Relaxed structures: Si0.78125Ge0.21875/Ge on Si0.875Sn0.125(001)

Each layer is strained to the substrate's lattice, and an alloy is one quasirandom cell.

Bulk Si0.78125Ge0.21875, strained in its (001) plane (7 Ge and 25 Si atoms), relaxed in r2SCAN+rVV10:
32
Lattice="7.8758 0 0 0 7.8758 0 0 0 10.8038" pbc="T T T"
Si 0.001 0.008 0.686
Si 7.873 3.928 0.682
Ge 3.942 3.953 0.7
Si 3.937 7.862 0.704
Si 1.962 0.024 2.011
Si 5.914 0 2.032
Si 1.942 3.914 2.035
Si 5.934 3.937 2.056
Si 1.963 1.958 3.369
Si 5.914 1.962 3.375
Ge 1.958 5.918 3.377
Si 5.918 5.913 3.384
Si 3.936 1.942 4.69
Si 0.004 1.962 4.715
Si 3.958 5.934 4.723
Si 7.855 5.914 4.747
Si 0.021 3.932 6.048
Si 3.941 0.012 6.071
Si 7.873 0.007 6.066
Ge 3.915 3.927 6.052
Si 1.961 0.022 7.397
Si 5.916 0.026 7.403
Si 1.94 3.917 7.422
Ge 5.936 3.912 7.43
Si 5.938 1.937 8.778
Si 1.936 1.962 8.756
Ge 1.96 5.915 8.779
Ge 5.914 5.941 8.802
Ge 3.938 1.939 10.105
Si -0.001 1.96 10.133
Si 0.004 5.914 10.179
Si 3.933 5.935 10.154

A superlattice of the two layers (57 Ge and 39 Si atoms), relaxed in r2SCAN:
96
Lattice="7.8758 0 0 0 7.8758 0 0 0 33.3424" pbc="T T T"
Si 3.944 0.004 0.695
Si 7.87 0.004 0.686
Ge 3.944 3.937 0.704
Si 7.872 3.934 0.7
Si 1.964 0.024 1.996
Si 1.944 3.916 2.038
Si 5.913 7.875 2.029
Si 5.934 3.939 2.062
Si 1.962 1.955 3.363
Si 5.915 1.961 3.374
Ge 1.961 5.922 3.374
Si 5.915 5.916 3.385
Si 3.935 1.94 4.687
Si 0.004 1.961 4.712
Si 3.958 5.936 4.724
Si 7.856 5.915 4.745
Si 0.022 3.932 6.045
Ge 3.914 3.927 6.05
Si 3.941 0.013 6.071
Si 7.873 0.008 6.065
Si 1.96 0.022 7.396
Si 5.916 0.026 7.402
Si 1.939 3.917 7.422
Ge 5.937 3.912 7.429
Si 5.939 1.936 8.779
Si 1.935 1.961 8.755
Ge 1.959 5.916 8.78
Ge 5.915 5.942 8.805
Ge 3.936 1.938 10.106
Si 0 1.958 10.135
Si 0.005 5.916 10.185
Si 3.932 5.936 10.157
Si 0.002 0.01 11.499
Si 7.872 3.926 11.486
Ge 3.941 3.952 11.506
Si 3.935 7.863 11.514
Si 1.964 0.025 12.829
Si 5.912 0.001 12.84
Si 1.94 3.911 12.839
Si 5.936 3.935 12.86
Si 1.965 1.966 14.187
Si 5.91 1.964 14.184
Ge 1.959 5.909 14.187
Si 5.916 5.91 14.185
Si 3.939 1.968 15.506
Si 7.874 1.963 15.516
Si 3.963 5.907 15.525
Si 7.849 5.911 15.543
Ge 3.942 0.003 16.892
Ge 7.871 0.005 16.905
Ge 3.942 3.934 16.892
Ge 7.871 3.932 16.897
Ge 1.972 0 18.329
Ge 5.904 0.006 18.338
Ge 1.971 3.937 18.325
Ge 5.905 3.932 18.334
Ge 1.97 1.97 19.761
Ge 5.905 1.97 19.77
Ge 1.97 5.905 19.76
Ge 5.906 5.905 19.761
Ge 0.002 1.968 21.195
Ge 3.936 1.969 21.197
Ge 0 5.907 21.192
Ge 3.938 5.906 21.194
Ge 0.001 3.938 22.625
Ge 3.937 3.938 22.627
Ge 0.001 7.875 22.626
Ge 3.937 7.875 22.626
Ge 5.907 0 24.057
Ge 1.969 3.938 24.058
Ge 5.907 3.938 24.057
Ge 1.969 7.875 24.058
Ge 1.969 1.969 25.489
Ge 5.907 1.969 25.489
Ge 1.969 5.906 25.489
Ge 5.907 5.906 25.489
Ge 0 1.97 26.92
Ge 3.938 1.969 26.921
Ge 0.001 5.905 26.918
Ge 3.937 5.906 26.921
Ge 0.001 7.875 28.347
Ge 3.937 -0.001 28.353
Ge 0.001 3.939 28.353
Ge 3.937 3.938 28.354
Ge 1.965 0 29.782
Ge 1.969 3.938 29.787
Ge 5.907 3.939 29.784
Ge 5.911 7.875 29.779
Ge 1.966 1.966 31.218
Ge 5.91 1.966 31.207
Ge 1.964 5.91 31.217
Ge 5.912 5.91 31.215
Ge 3.945 1.947 32.636
Ge 3.939 5.932 32.641
Ge 7.87 1.971 32.654
Ge -0.001 5.905 32.661
